Relaxed crystal structures

Sc3MoN4 (P2/c), relaxed in r2SCAN:
{"group": "P2/c", "cell": {"a": 5.455, "b": 6.278, "c": 5.397, "beta": 109.3}, "sites": [["Sc", "2e", 0, 0.1258, 0.25], ["Sc", "2e", 0, 0.6276, 0.25], ["Sc", "2f", 0.5, 0.3768, 0.25], ["Mo", "2f", 0.5, 0.8882, 0.25], ["N", "4g", 0.2493, 0.127, 0.0007], ["N", "4g", 0.2531, 0.3716, 0.4998]]}

Sc3MoN4 (P2/c), relaxed in r2SCANh:
{"group": "P2/c", "cell": {"a": 5.449, "b": 6.276, "c": 5.408, "beta": 109.36}, "sites": [["Sc", "2e", 0, 0.1255, 0.25], ["Sc", "2e", 0, 0.6272, 0.25], ["Sc", "2f", 0.5, 0.3761, 0.25], ["Mo", "2f", 0.5, 0.8856, 0.25], ["N", "4g", 0.2488, 0.1268, 0.0008], ["N", "4g", 0.2524, 0.3725, 0.4994]]}
